Relaxed structures from a DFT study of these cases:
- an O vacancy with added 2 H near the interface of amorphous HfO2 on amorphous InGaZnO4
- an O vacancy near the interface of amorphous HfO2 on amorphous InGaZnO4

They can include metastable forms and reference structures, such as a clean host or a free molecule. Learned potentials proposed many of the starting structures, and made any amorphous part.

A periodic cell (Ga20H2Hf40In20O159Zn20, charge +2), relaxed in r2SCAN:
261
Lattice="11 0 0 0 11 0 0 0 26.3517" pbc="T T T"
O 7.913 1.015 0.044
O 6.08 8.377 0.088
In 1.739 9.292 0.248
O 4.396 5.688 0.412
O 5.21 0.07 0.461
O 3.464 8.251 0.65
Ga 0.87 4.319 0.723
O 10.355 5.559 0.811
In 9.546 2.124 0.908
Zn 5.23 2.012 0.99
O 0.228 7.925 1.109
O 7.656 9.763 1.513
Zn 6.988 7.485 1.585
O 7.195 5.42 1.65
In 4.852 9.556 1.814
In 1.898 1.024 1.927
In 9.714 9.531 1.854
O 0.757 10.272 1.861
Zn 7.265 0.58 2.036
O 0.78 2.832 1.999
O 1.84 5.366 1.982
O 3.671 2.143 2.206
Ga 9.01 5.502 2.197
In 3.651 6.585 2.172
O 6.638 2.421 2.326
O 8.8 7.446 2.286
Ga 0.683 6.782 2.497
O 9.243 3.662 2.632
O 9.253 0.862 2.665
O 5.364 7.737 2.769
O 3.219 10.432 2.841
Zn 2.956 3.765 2.899
Zn 6.192 4.211 2.864
O 2.021 7.832 3.139
O 5.865 10.855 3.391
O 4.516 4.894 3.454
O 10.469 5.93 3.62
Ga 1.634 9.615 3.595
Zn 4.244 0.925 3.716
Zn 8.143 2.435 3.8
In 0.112 3.848 3.786
O 10.335 9.292 3.932
O 1.242 0.606 4.106
O 7.655 5.995 4.485
In 9.116 7.605 4.494
In 10.204 0.385 4.597
O 2.004 3.995 4.594
In 5.777 7.179 4.735
Ga 6.848 10.374 4.84
O 6.79 3.262 5
O 3.668 6.817 4.997
O 7.283 8.642 4.998
O 8.181 0.672 5.23
O 10.236 2.638 5.203
O 3.743 1.729 5.392
In 3.66 4.795 5.549
O 2.052 9.437 5.471
Ga 7.277 4.814 5.835
Zn 5.447 2.16 6.017
In 2.021 0.647 6.112
Ga 2.987 8.012 6.164
O 5.991 0.083 6.335
O 5.651 5.583 6.311
O 9.94 7.554 6.445
O 10.959 10.802 6.526
O 4.742 8.483 6.737
Zn 0.384 8.863 6.736
Ga 10.669 3.076 6.934
Ga 7.754 0.99 7.065
O 8.37 4.929 7.322
O 0.099 4.788 7.442
Ga 9.796 6.126 7.533
O 1.807 7.48 7.465
Ga 4.881 10.154 7.475
O 3.289 4.513 7.59
O 1.006 1.951 7.666
O 6.464 2.261 7.663
Zn 5.554 6.962 7.687
O 3.167 10.788 7.744
O 9.211 2.202 7.757
Zn 1.762 5.64 8.08
O 8.479 10.657 8.114
In 10.403 0.471 8.504
O 7.207 7.285 8.642
In 7.81 3.51 8.817
O 0.62 9.647 8.865
O 5.764 10.402 9.058
Zn 1.995 2.333 9.239
Ga 4.213 4.54 9.245
In 7.579 9.197 9.216
O 4.518 6.478 9.26
O 10.249 6.721 9.292
Ga 2.405 10.06 9.284
Zn 5.519 1.416 9.38
O 3.921 2.678 9.587
O 6.12 4.501 9.901
Ga 10.931 8.363 10.004
O 3.664 8.933 10.003
O 2.458 5.407 10.134
O 7.213 1.984 10.176
O 2.177 0.521 10.363
O 10.064 1.037 10.528
In 6.33 6.608 10.47
Ga 3.171 7.168 10.527
O 9.304 9.083 10.53
O 8.93 4.05 10.571
Ga 9.66 5.731 10.735
O 1.136 2.847 10.949
O 1.413 7.936 11.029
O 6.537 8.749 11.119
Ga 4.98 9.852 11.072
O 5.198 0.672 11.3
In 8.203 0.651 11.35
Zn 0.662 0.569 11.613
In 3.503 1.776 11.596
Zn 6.897 3.368 11.563
Ga 1.754 4.437 11.636
O 8.191 6.519 11.583
O 0.04 5.257 11.832
O 4.634 6.692 11.932
O 3.502 3.837 12.122
In 10.089 3.098 12.152
In 8.71 8.598 12.498
H 6.035 4.444 12.573
O 0.206 9.917 12.556
O 4.236 9.416 12.724
O 7.944 2.217 12.829
Ga 4.52 5.104 12.88
Ga 1.07 8.318 12.915
O 8.046 10.532 13.044
O 2.712 0.981 13.329
O 10.914 1.592 13.303
Zn 7.952 5.73 13.315
O 10.368 7.482 13.251
Zn 5.432 8.098 13.347
O 2.002 6.704 13.392
O 1.264 3.959 13.577
O 9.465 4.466 13.777
O 7.32 7.668 13.858
Hf 0.173 5.701 14.016
Zn 3.319 10.293 14.15
Zn 10.514 10.77 14.078
Hf 1.593 2.194 14.484
Hf 7.583 1.05 14.625
O 6.985 4.921 14.695
O 4.172 5.379 14.668
O 1.838 8.873 14.702
H 7.461 7.801 14.819
O 5.871 2.367 15.235
O 4.758 8.015 15.188
Hf 2.908 7.144 15.259
O 9.153 0.029 15.394
O 0.865 0.344 15.569
O 9.866 6.083 15.617
O 3.231 2.54 15.716
O 8.68 2.452 15.701
O 6.31 10.876 15.705
Hf 5.408 4.234 15.784
Hf 8.648 4.456 15.839
O 1.423 5.776 15.767
O 3.761 10.493 16.036
O 0.625 2.833 16.211
Hf 4.704 1.184 16.558
Hf 10.211 1.33 16.624
Hf 5.608 9.167 16.645
Hf 1.228 9.649 16.766
O 7.388 8.218 16.864
O 6.967 4.888 17.115
O 2.498 7.997 17.089
O 10.722 8.161 17.122
Hf 0.112 6.16 17.287
Hf 2.23 3.306 17.481
O 4.367 4.125 17.507
O 9.877 4.483 17.495
O 10.488 10.617 17.749
O 4.98 7.528 17.898
O 5.98 1.6 18.058
Hf 8.99 8.872 18.08
O 3.469 1.857 18.211
Hf 6.566 6.429 18.347
O 2.178 10.311 18.339
O 9.448 1.936 18.371
O 1.704 5.08 18.375
O 5.086 10.062 18.451
O 7.961 10.498 18.608
O 1.091 2.353 18.863
Hf 3.48 8.607 19.014
Hf 5.198 3.19 19.24
O 8.2 7.247 19.153
Hf 10.222 3.628 19.335
O 10.602 6.097 19.318
Hf 9.679 0.372 19.708
O 5.733 5.29 19.689
O 1.67 7.849 19.728
Hf 6.363 0.306 19.784
Hf 2.558 0.822 19.766
O 9.979 9.136 19.895
O 6.859 2.523 20.221
O 8.661 4.623 20.204
Hf 1.407 5.862 20.312
O 4.596 1.329 20.399
O 0.571 0.191 20.614
O 4.276 7.601 20.607
O 3.075 9.975 20.607
O 9.779 2.195 20.821
O 4.052 3.828 20.773
O 0.496 4.122 20.891
Hf 9.27 6.479 20.882
O 8.125 0.209 20.998
Hf 0.731 9.146 21.078
O 6.033 9.874 21.402
O 2.319 1.958 21.483
Hf 4.657 5.715 21.59
Hf 7.711 3.54 21.735
O 0.131 7.009 21.7
O 8.023 7.737 21.838
Hf 0.447 2.243 21.971
O 2.557 5.959 21.951
O 6.545 5.179 22.178
Hf 4.219 9.211 22.243
Hf 4.182 2.338 22.354
Hf 7.939 9.706 22.375
O 10.126 9.533 22.547
O 2.096 8.686 22.571
O 8.955 5.356 22.681
O 4.096 0.212 22.836
O 6.249 2.461 22.874
O 5.117 7.34 23.045
O 4.183 4.287 23.203
O 8.831 2.785 23.289
Hf 1.558 6.951 23.432
O 0.643 0.781 23.486
Hf 7.249 6.657 23.501
O 0.5 3.38 23.602
O 8.533 0.031 24.009
O 7.244 8.707 24.066
O 3.313 2.104 24.322
Hf 9.725 4.368 24.372
Hf 10.422 10.384 24.393
O 0.113 5.994 24.537
O 4.005 9.232 24.475
O 6.148 0.287 24.559
Hf 7.364 1.954 24.554
O 2.971 6.327 24.679
Hf 4.157 0.208 24.867
O 5.925 5.817 24.862
O 0.637 8.597 24.88
Hf 1.241 2.01 25.054
O 8.566 6.288 25.081
Hf 3.996 4.32 25.176
Hf 4.614 7.392 25.299
O 8.237 3.586 25.593
O 5.57 3.066 25.742
Hf 10.182 7.236 25.829
Hf 7.294 9.986 25.762
O 10.816 0.736 25.944
O 10.748 3.274 25.945
O 9.307 9.186 25.879
O 2.267 3.665 26.032
O 2.411 0.351 26.122
Zn 6.811 4.749 26.238

A periodic cell (Ga20H2Hf40In20O159Zn20, charge +2), relaxed in r2SCAN:
261
Lattice="11 0 0 0 11 0 0 0 26.3517" pbc="T T T"
O 7.896 1.039 0.022
O 6.08 8.412 0.08
In 1.73 9.342 0.232
O 4.383 5.724 0.444
O 5.187 0.095 0.46
Ga 0.873 4.357 0.722
O 3.45 8.289 0.672
In 9.515 2.192 0.892
O 10.381 5.619 0.867
Zn 5.24 2.033 0.999
O 0.227 7.992 1.113
O 7.65 9.795 1.513
Zn 7.01 7.548 1.597
O 7.198 5.467 1.699
In 4.849 9.591 1.83
In 1.899 1.066 1.935
In 9.716 9.603 1.872
O 0.763 10.32 1.857
O 0.78 2.87 1.994
O 1.855 5.394 1.983
Zn 7.278 0.606 2.059
O 3.682 2.173 2.21
Ga 9.014 5.543 2.239
In 3.654 6.625 2.222
O 6.667 2.447 2.311
O 8.82 7.496 2.302
Ga 0.674 6.803 2.471
O 9.271 0.882 2.648
O 9.25 3.693 2.646
O 5.383 7.776 2.776
O 3.222 10.467 2.847
Zn 2.967 3.8 2.894
Zn 6.213 4.221 2.891
O 2.005 7.852 3.145
O 5.874 10.887 3.407
O 4.534 4.907 3.46
O 10.483 5.963 3.638
Ga 1.636 9.639 3.598
Zn 4.25 0.956 3.728
Zn 8.174 2.46 3.826
In 0.131 3.882 3.793
O 10.371 9.329 3.942
O 1.26 0.637 4.115
O 7.711 6.014 4.518
In 9.164 7.636 4.522
In 10.229 0.414 4.615
O 2.026 4.028 4.593
In 5.832 7.199 4.737
Ga 6.87 10.403 4.849
O 6.802 3.286 5.004
O 3.716 6.848 4.966
O 7.324 8.674 4.992
O 8.206 0.701 5.234
O 10.241 2.66 5.198
O 3.775 1.748 5.412
In 3.694 4.824 5.544
O 2.107 9.461 5.467
Ga 7.311 4.822 5.862
In 2.066 0.644 6.118
Zn 5.474 2.177 6.059
Ga 3.048 8.036 6.151
O 5.69 5.613 6.311
O 6.027 0.105 6.353
O 9.97 7.559 6.48
O 0.01 10.795 6.529
O 4.801 8.492 6.745
Zn 0.435 8.853 6.764
Ga 10.686 3.082 6.933
Ga 7.787 0.996 7.09
O 0.127 4.798 7.411
O 8.388 4.911 7.365
O 1.871 7.481 7.442
Ga 4.938 10.157 7.501
O 1.04 1.96 7.643
O 3.331 4.517 7.58
Ga 9.807 6.122 7.565
O 6.505 2.277 7.698
Zn 5.658 6.986 7.699
O 9.252 2.189 7.767
O 3.217 10.784 7.765
Zn 1.793 5.642 8.043
O 8.539 10.636 8.087
In 10.457 0.452 8.497
O 7.302 7.269 8.675
In 7.871 3.483 8.889
O 0.673 9.599 8.861
O 5.831 10.398 9.074
Zn 2.048 2.348 9.187
Ga 4.248 4.558 9.248
O 4.626 6.466 9.247
In 7.66 9.201 9.235
O 10.331 6.672 9.315
Ga 2.453 10.053 9.299
Zn 5.538 1.403 9.424
O 3.953 2.701 9.584
Ga 10.995 8.318 10.014
O 6.164 4.462 10.058
O 2.535 5.437 10.098
O 3.712 8.957 10.079
O 7.261 1.939 10.206
O 2.109 0.507 10.348
O 10.147 1.014 10.514
O 9.145 3.974 10.518
In 6.416 6.611 10.527
Ga 3.271 7.172 10.533
O 9.375 9.014 10.556
Ga 9.719 5.699 10.772
O 1.323 2.899 10.95
O 1.474 7.915 11.063
O 6.635 8.757 11.101
Ga 5.071 9.84 11.125
O 5.066 0.682 11.276
In 8.319 0.728 11.443
Zn 0.645 0.345 11.642
In 3.381 1.81 11.596
Zn 6.725 3.277 11.617
Ga 1.891 4.529 11.637
O 8.246 6.385 11.649
O 0.149 5.245 11.847
O 4.658 6.726 11.877
In 10.37 3.136 12.063
O 3.591 3.877 12.165
In 8.693 8.456 12.488
O 0.158 9.788 12.649
Ga 4.613 5.187 12.841
O 7.49 2.094 12.934
H 6.151 4.531 12.859
Ga 1.077 8.194 12.937
O 4.525 9.435 12.865
O 8.129 10.476 13.029
O 10.698 1.45 13.203
O 2.556 0.909 13.29
O 10.43 7.335 13.341
O 2.115 6.542 13.359
O 1.232 3.763 13.564
Zn 8.138 5.787 13.646
Zn 5.742 8.275 13.682
O 9.567 4.409 13.842
O 7.47 7.598 13.954
Zn 10.12 10.64 14
Hf 0.308 5.594 14.087
Zn 3.363 10.27 14.08
Hf 1.349 1.988 14.493
Hf 7.272 0.946 14.632
O 1.964 8.743 14.615
O 4.378 5.429 14.664
O 5.507 2.221 15.162
Hf 3.088 7.071 15.211
O 7.38 4.942 15.284
O 4.829 8.108 15.425
O 8.787 10.804 15.439
O 0.498 0.184 15.564
Hf 5.647 4.158 15.552
O 8.323 2.284 15.731
H 7.767 7.66 15.705
O 5.922 10.785 15.707
O 1.691 5.638 15.782
O 10.205 5.949 15.819
O 2.767 2.489 15.903
O 10.994 2.694 15.93
O 3.203 10.669 15.982
Hf 9.213 4.173 16.081
Hf 4.418 1.143 16.604
Hf 9.838 1.087 16.582
Hf 1.424 9.647 16.6
O 7.636 7.843 16.674
Hf 5.924 9.114 16.952
O 2.469 7.804 17.087
O 10.814 8.266 17.091
O 5.417 4.366 17.441
Hf 0.591 6.376 17.378
Hf 1.683 3.261 17.521
O 10.868 4.324 17.589
O 8.274 4.69 17.794
O 5.841 1.497 18.027
O 10.052 10.607 17.967
O 5.231 7.502 18.066
Hf 9.061 8.739 18.163
O 9.278 2.083 18.296
O 3.405 2.225 18.304
Hf 6.707 6.048 18.344
O 7.362 9.922 18.273
O 2.037 10.263 18.338
O 4.766 10.1 18.374
O 2.083 5.093 18.516
O 0.905 1.909 18.724
Hf 3.496 8.493 19.037
Hf 5.167 3.168 19.235
O 8.072 7.226 19.18
Hf 9.773 3.897 19.263
O 10.563 6.095 19.261
O 1.645 7.748 19.648
Hf 6.259 0.221 19.675
Hf 9.819 0.645 19.702
Hf 2.521 0.792 19.728
O 5.771 5.247 19.825
O 9.987 8.753 19.966
O 6.817 2.496 20.196
Hf 1.396 5.772 20.347
O 4.543 1.256 20.372
O 8.497 4.864 20.421
O 8.163 0.021 20.609
O 2.981 9.904 20.585
O 0.529 0.155 20.66
O 0.389 4.079 20.686
O 4.229 7.589 20.672
O 9.63 2.348 20.837
O 4.094 3.8 20.827
Hf 9.27 6.729 20.892
Hf 0.761 9.086 21.052
O 2.246 1.998 21.394
O 5.987 9.948 21.392
Hf 4.643 5.699 21.661
O 0.173 7.012 21.734
Hf 7.572 3.57 21.758
O 7.897 7.829 21.834
Hf 0.387 2.364 21.93
O 2.526 5.904 21.985
Hf 4.123 2.319 22.348
O 6.502 5.193 22.328
Hf 4.176 9.209 22.266
Hf 7.902 9.783 22.33
O 10.082 9.558 22.511
O 2.088 8.671 22.58
O 4.024 0.206 22.829
O 8.96 5.6 22.797
O 6.171 2.435 22.858
O 5.089 7.388 23.088
O 4.148 4.282 23.239
O 8.709 2.928 23.313
O 0.573 0.875 23.443
O 0.442 3.482 23.545
Hf 7.253 6.726 23.548
Hf 1.534 6.95 23.462
O 8.508 0.133 23.916
O 7.264 8.79 24.053
O 3.254 2.1 24.293
Hf 10.378 10.445 24.347
Hf 9.669 4.467 24.395
O 3.955 9.259 24.5
O 6.113 0.324 24.557
Hf 7.285 2.025 24.598
O 0.092 6.048 24.601
O 2.96 6.336 24.698
Hf 4.12 0.234 24.873
O 5.908 5.863 24.898
O 0.613 8.65 24.867
Hf 1.201 2.055 25.028
Hf 3.995 4.36 25.207
O 8.517 6.339 25.209
Hf 4.585 7.424 25.337
O 5.567 3.07 25.723
O 8.234 3.619 25.67
Hf 7.269 10.03 25.761
O 10.784 0.792 25.908
O 10.744 3.34 25.927
Hf 10.161 7.312 25.865
O 9.289 9.265 25.858
O 2.262 3.688 26.02
O 2.38 0.405 26.116
Zn 6.843 4.851 26.267

A periodic cell (Ga20H2Hf40In20O159Zn20, charge +2), relaxed in r2SCAN:
261
Lattice="11 0 0 0 11 0 0 0 26.3517" pbc="T T T"
O 7.875 1.048 0.048
O 6.045 8.407 0.11
In 1.715 9.316 0.236
O 4.359 5.703 0.442
O 5.177 0.087 0.467
Ga 0.849 4.331 0.715
O 3.431 8.268 0.673
In 9.54 2.143 0.893
O 10.367 5.595 0.87
Zn 5.224 2.022 0.993
O 0.21 7.961 1.12
O 7.639 9.783 1.526
Zn 6.98 7.508 1.59
O 7.182 5.438 1.672
In 4.844 9.568 1.823
In 1.89 1.043 1.91
In 9.701 9.558 1.869
O 0.747 10.295 1.863
O 0.737 2.831 1.976
O 1.83 5.357 1.996
Zn 7.261 0.597 2.059
O 3.657 2.164 2.206
Ga 8.993 5.519 2.232
In 3.629 6.609 2.204
O 6.614 2.426 2.349
O 8.787 7.465 2.308
Ga 0.658 6.779 2.48
O 9.228 3.674 2.638
O 9.25 0.873 2.661
O 5.358 7.747 2.783
O 3.214 10.45 2.84
Zn 2.959 3.788 2.905
Zn 6.184 4.218 2.864
O 1.993 7.827 3.153
O 5.861 10.861 3.414
O 4.521 4.902 3.477
O 10.463 5.941 3.643
Ga 1.634 9.623 3.59
Zn 4.245 0.946 3.712
Zn 8.148 2.447 3.813
In 0.115 3.859 3.776
O 10.339 9.304 3.945
O 1.249 0.616 4.108
O 7.68 5.987 4.513
In 9.131 7.613 4.519
In 10.214 0.396 4.601
O 2.006 4 4.603
In 5.8 7.166 4.736
Ga 6.855 10.376 4.854
O 6.807 3.252 5.033
O 3.69 6.825 5.002
O 7.291 8.642 5.014
O 8.194 0.669 5.241
O 10.235 2.646 5.193
O 3.767 1.74 5.403
O 2.088 9.444 5.469
In 3.671 4.798 5.558
Ga 7.294 4.803 5.864
In 2.053 0.637 6.101
Zn 5.468 2.155 6.051
Ga 3.025 8.024 6.171
O 5.673 5.588 6.329
O 6.017 0.085 6.364
O 9.95 7.547 6.477
O 10.992 10.789 6.524
Zn 0.407 8.85 6.739
O 4.774 8.473 6.776
Ga 10.686 3.075 6.92
Ga 7.78 0.986 7.083
O 0.113 4.787 7.43
O 8.372 4.914 7.369
O 1.841 7.486 7.466
Ga 4.923 10.145 7.507
O 1.034 1.951 7.634
O 3.311 4.529 7.606
Ga 9.797 6.115 7.565
O 6.494 2.263 7.702
Zn 5.637 6.966 7.708
O 9.245 2.188 7.759
O 3.209 10.793 7.756
Zn 1.773 5.646 8.054
O 8.519 10.638 8.105
In 10.444 0.452 8.487
O 7.289 7.26 8.684
In 7.871 3.48 8.877
O 0.659 9.61 8.862
O 5.816 10.379 9.089
Zn 2.05 2.346 9.17
In 7.644 9.191 9.24
Ga 4.231 4.556 9.274
O 4.63 6.459 9.291
O 10.312 6.676 9.32
Ga 2.437 10.053 9.279
Zn 5.554 1.416 9.402
O 3.952 2.697 9.573
Ga -0.001 8.319 10.005
O 3.704 8.946 10.026
O 6.168 4.456 10.08
O 2.534 5.455 10.129
O 7.284 1.931 10.19
O 2.127 0.504 10.345
O 10.144 1.025 10.506
O 9.093 4.007 10.543
In 6.425 6.596 10.527
Ga 3.259 7.189 10.545
O 9.366 9.01 10.532
Ga 9.71 5.718 10.785
O 1.313 2.904 10.922
O 1.469 7.927 11.076
O 6.604 8.741 11.139
Ga 5.05 9.871 11.067
O 5.112 0.708 11.259
In 8.317 0.704 11.432
Zn 0.656 0.359 11.622
In 3.41 1.802 11.579
Zn 6.764 3.262 11.611
Ga 1.883 4.512 11.646
O 8.245 6.427 11.702
O 0.14 5.258 11.839
In 10.358 3.128 12.033
O 4.697 6.747 11.952
O 3.62 3.88 12.117
In 8.78 8.501 12.494
O 0.118 9.779 12.603
O 4.388 9.463 12.765
O 7.56 2.092 12.919
H 6.167 4.527 12.875
Ga 4.617 5.159 12.864
Ga 1.075 8.217 12.959
O 8.138 10.457 13.028
O 10.768 1.466 13.171
O 2.607 0.922 13.28
O 2.095 6.576 13.382
O 10.412 7.346 13.351
Zn 5.566 8.165 13.427
O 1.288 3.806 13.518
Zn 8.153 5.7 13.59
O 9.595 4.377 13.819
O 7.404 7.607 13.936
Zn 10.22 10.687 14.008
Hf 0.307 5.585 14.085
Zn 3.346 10.265 14.121
Hf 1.419 2.027 14.467
Hf 7.348 0.952 14.645
O 1.912 8.767 14.65
O 4.36 5.425 14.675
H 7.57 7.809 14.895
O 5.576 2.247 15.132
Hf 3.031 7.075 15.233
O 7.396 4.987 15.252
O 4.801 8.105 15.263
O 8.902 10.835 15.421
O 0.633 0.239 15.497
Hf 5.667 4.177 15.548
O 8.383 2.296 15.724
O 6.003 10.806 15.71
O 1.685 5.6 15.792
O 10.205 5.941 15.8
O 2.842 2.526 15.858
O 0.057 2.736 15.888
O 3.309 10.635 16.028
Hf 9.217 4.176 16.092
Hf 9.962 1.105 16.578
Hf 4.467 1.181 16.567
O 7.597 8.206 16.675
Hf 1.342 9.688 16.69
Hf 5.825 9.019 16.775
O 2.447 7.826 17.085
O 10.817 8.227 17.068
O 5.433 4.343 17.435
Hf 0.572 6.362 17.392
Hf 1.727 3.306 17.479
O 10.852 4.307 17.595
O 8.251 4.667 17.776
O 10.44 10.572 17.836
O 5.173 7.382 17.921
O 5.812 1.461 18.043
Hf 9.051 8.798 18.07
O 9.298 1.999 18.271
O 3.431 2.258 18.274
O 2.22 10.258 18.333
Hf 6.69 6.045 18.351
O 2.07 5.119 18.519
O 5.062 9.922 18.496
O 0.979 1.937 18.637
O 7.928 10.411 18.556
Hf 3.518 8.494 19.039
O 8.076 7.267 19.123
Hf 5.156 3.157 19.227
Hf 9.773 3.818 19.266
O 10.551 6.106 19.251
Hf 9.625 0.459 19.642
Hf 2.507 0.823 19.705
O 1.638 7.761 19.654
Hf 6.29 0.231 19.763
O 5.763 5.251 19.825
O 9.957 8.86 19.948
O 6.812 2.501 20.182
O 4.526 1.264 20.374
O 8.493 4.842 20.39
Hf 1.355 5.766 20.352
O 0.458 0.156 20.598
O 2.975 9.914 20.596
O 9.63 2.255 20.738
O 0.36 4.045 20.678
O 4.228 7.572 20.654
O 4.08 3.797 20.82
O 8.091 0.162 20.927
Hf 9.24 6.725 20.852
Hf 0.737 9.106 21.035
O 2.217 1.979 21.39
O 5.959 9.904 21.424
Hf 4.615 5.694 21.66
O 0.129 7.007 21.714
Hf 7.553 3.564 21.751
O 7.884 7.803 21.842
Hf 0.329 2.257 21.877
O 2.498 5.904 21.98
Hf 4.096 2.316 22.345
O 6.471 5.175 22.323
Hf 4.15 9.21 22.264
Hf 7.876 9.757 22.395
O 10.055 9.525 22.547
O 2.053 8.671 22.577
O 4.01 0.207 22.835
O 8.924 5.542 22.769
O 6.15 2.433 22.86
O 5.054 7.369 23.085
O 4.114 4.276 23.237
O 8.721 2.853 23.251
O 0.562 0.817 23.433
O 0.406 3.407 23.508
Hf 7.236 6.695 23.544
Hf 1.511 6.949 23.454
O 8.496 0.084 24.004
O 7.223 8.741 24.102
O 3.235 2.092 24.297
Hf 9.666 4.418 24.337
Hf 10.382 10.399 24.364
O 3.938 9.253 24.501
O 6.103 0.298 24.558
Hf 7.297 1.982 24.566
O 0.073 6.012 24.576
O 2.933 6.34 24.702
Hf 4.108 0.226 24.875
O 5.885 5.853 24.898
O 0.602 8.613 24.878
Hf 1.178 2.046 24.993
Hf 3.973 4.344 25.206
O 8.506 6.323 25.191
Hf 4.57 7.416 25.322
O 8.204 3.607 25.581
O 5.543 3.063 25.729
Hf 7.264 10.014 25.78
O 10.783 0.775 25.911
O 10.718 3.325 25.911
Hf 10.149 7.266 25.861
O 9.284 9.227 25.889
O 2.234 3.674 26.011
O 2.369 0.376 26.118
Zn 6.826 4.808 26.239
